Relaxed structures: CuZn(110) on PbWO4(001) (scheelite structure)

The metal film is strained to fit the substrate, and the learned potential PET-MAD placed it. DFT then relaxed the substrate's upper half and the film's two nearest planes, with the rest of the film rigid.

The substrate's slab alone (48 O, 12 Pb and 12 W atoms), relaxed in r2SCAN+rVV10:
72
Lattice="5.4524 0 0 0 16.3571 0 0 0 30.8387" pbc="T T F"
O 4.527 1.806 5.535
O 0.745 4.11 5.5
O 4.527 7.258 5.535
O 0.745 9.562 5.5
O 4.527 12.71 5.535
O 0.745 15.014 5.5
Pb 2.811 0.134 6.462
W 0.048 2.879 6.525
Pb 2.811 5.586 6.462
W 0.048 8.331 6.525
Pb 2.811 11.039 6.462
W 0.048 13.783 6.525
O 1.441 1.945 7.264
O 1.441 7.397 7.264
O 1.441 12.85 7.264
O 4.336 3.741 7.633
O 4.336 9.194 7.633
O 4.336 14.646 7.633
O 4.264 0.895 8.341
O 4.264 6.348 8.341
O 4.264 11.8 8.341
O 1.381 4.74 8.387
O 1.381 10.192 8.387
O 1.381 15.645 8.387
W 0.021 5.449 9.331
W 0.021 10.901 9.331
W 0.021 16.353 9.331
Pb 2.777 2.765 9.351
Pb 2.777 8.217 9.351
Pb 2.777 13.67 9.351
O 0.785 1.264 10.332
O 4.668 4.189 10.332
O 0.785 6.716 10.332
O 4.668 9.641 10.332
O 0.785 12.168 10.332
O 4.668 15.094 10.332
O 3.48 1.218 11.428
O 1.965 4.241 11.393
O 3.48 6.671 11.436
O 1.962 9.694 11.393
O 3.479 12.117 11.44
O 1.97 15.139 11.397
Pb 0.032 8.194 12.35
Pb 0.03 2.746 12.354
Pb 0.031 13.647 12.354
W 2.728 5.44 12.462
W 2.726 10.888 12.467
W 2.731 16.346 12.459
O 1.464 0.884 13.396
O 4.082 4.659 13.377
O 1.47 6.346 13.403
O 4.087 10.105 13.374
O 1.47 11.801 13.406
O 4.084 15.567 13.377
O 1.552 3.739 14.126
O 1.562 9.198 14.112
O 1.546 14.639 14.144
O 4.085 1.871 14.331
O 4.091 12.757 14.345
O 4.092 7.309 14.358
Pb 0.067 0.059 15.25
W 2.757 2.822 15.16
W 2.752 8.271 15.16
W 2.752 13.707 15.168
Pb 0.043 5.525 15.259
Pb 0.047 10.971 15.251
O 1.827 1.734 16.169
O 3.527 3.99 16.206
O 1.804 7.204 16.173
O 3.519 9.439 16.203
O 1.824 12.625 16.182
O 3.527 14.872 16.209

The substrate's slab alone (48 O, 12 Pb and 12 W atoms), relaxed in r2SCAN+rVV10:
72
Lattice="5.4524 0 0 0 16.3571 0 0 0 30.8387" pbc="T T F"
O 4.527 1.806 5.535
O 0.745 4.11 5.5
O 4.527 7.258 5.535
O 0.745 9.562 5.5
O 4.527 12.71 5.535
O 0.745 15.014 5.5
Pb 2.811 0.134 6.462
W 0.048 2.879 6.525
Pb 2.811 5.586 6.462
W 0.048 8.331 6.525
Pb 2.811 11.039 6.462
W 0.048 13.783 6.525
O 1.441 1.945 7.264
O 1.441 7.397 7.264
O 1.441 12.85 7.264
O 4.336 3.741 7.633
O 4.336 9.194 7.633
O 4.336 14.646 7.633
O 4.264 0.895 8.341
O 4.264 6.348 8.341
O 4.264 11.8 8.341
O 1.381 4.74 8.387
O 1.381 10.192 8.387
O 1.381 15.645 8.387
W 0.021 5.449 9.331
W 0.021 10.901 9.331
W 0.021 16.353 9.331
Pb 2.777 2.765 9.351
Pb 2.777 8.217 9.351
Pb 2.777 13.67 9.351
O 0.785 1.264 10.332
O 4.668 4.189 10.332
O 0.785 6.716 10.332
O 4.668 9.641 10.332
O 0.785 12.168 10.332
O 4.668 15.094 10.332
O 3.474 1.213 11.445
O 1.965 4.238 11.387
O 3.474 6.665 11.445
O 1.965 9.691 11.387
O 3.474 12.118 11.445
O 1.965 15.143 11.387
Pb 0.038 2.748 12.35
Pb 0.038 8.201 12.35
Pb 0.038 13.653 12.35
W 2.726 5.43 12.467
W 2.726 10.882 12.467
W 2.726 16.335 12.467
O 1.477 0.897 13.409
O 4.097 4.669 13.376
O 1.477 6.35 13.409
O 4.097 10.121 13.376
O 1.477 11.802 13.409
O 4.097 15.573 13.376
O 1.581 3.751 14.092
O 1.581 9.203 14.092
O 1.581 14.656 14.092
O 4.117 1.883 14.386
O 4.117 7.336 14.386
O 4.117 12.788 14.386
W 2.762 2.846 15.162
W 2.762 8.299 15.162
W 2.762 13.751 15.162
Pb 0.061 0.099 15.258
Pb 0.061 5.552 15.258
Pb 0.061 11.004 15.258
O 1.806 1.781 16.169
O 3.501 4.034 16.206
O 1.806 7.233 16.169
O 3.501 9.486 16.206
O 1.806 12.686 16.169
O 3.501 14.939 16.206

The strained film alone (32 Cu and 32 Zn atoms), relaxed in r2SCAN+rVV10:
64
Lattice="5.4524 0 0 0 16.3571 0 0 0 30.8387" pbc="T T F"
Zn 1.348 1.731 18.04
Zn 4.074 1.731 18.04
Zn 1.348 5.82 18.04
Zn 4.074 5.82 18.04
Zn 1.348 9.909 18.04
Zn 4.074 9.909 18.04
Zn 1.348 13.998 18.04
Zn 4.074 13.998 18.04
Cu 2.711 3.775 18.336
Cu 5.437 3.775 18.336
Cu 2.711 7.864 18.336
Cu 5.437 7.864 18.336
Cu 2.711 11.954 18.336
Cu 5.437 11.954 18.336
Cu 2.711 16.043 18.336
Cu 5.437 16.043 18.336
Cu 2.711 1.728 20.295
Cu 5.437 1.728 20.295
Cu 2.711 5.818 20.295
Cu 5.437 5.818 20.295
Cu 2.711 9.907 20.295
Cu 5.437 9.907 20.295
Cu 2.711 13.996 20.295
Cu 5.437 13.996 20.295
Zn 1.348 3.773 20.422
Zn 4.074 3.773 20.422
Zn 1.348 7.862 20.422
Zn 4.074 7.862 20.422
Zn 1.348 11.951 20.422
Zn 4.074 11.951 20.422
Zn 1.348 16.041 20.422
Zn 4.074 16.041 20.422
Zn 1.348 1.731 22.498
Zn 4.074 1.731 22.498
Cu 2.711 3.776 22.498
Cu 5.437 3.776 22.498
Zn 1.348 5.82 22.498
Zn 4.074 5.82 22.498
Cu 2.711 7.865 22.498
Cu 5.437 7.865 22.498
Zn 1.348 9.91 22.498
Zn 4.074 9.91 22.498
Cu 2.711 11.954 22.498
Cu 5.437 11.954 22.498
Zn 1.348 13.999 22.498
Zn 4.074 13.999 22.498
Cu 2.711 16.044 22.498
Cu 5.437 16.044 22.498
Cu 2.711 1.731 24.553
Cu 5.437 1.731 24.553
Zn 1.348 3.776 24.553
Zn 4.074 3.776 24.553
Cu 2.711 5.82 24.553
Cu 5.437 5.82 24.553
Zn 1.348 7.865 24.553
Zn 4.074 7.865 24.553
Cu 2.711 9.91 24.553
Cu 5.437 9.91 24.553
Zn 1.348 11.954 24.553
Zn 4.074 11.954 24.553
Cu 2.711 13.999 24.553
Cu 5.437 13.999 24.553
Zn 1.348 16.044 24.553
Zn 4.074 16.044 24.553
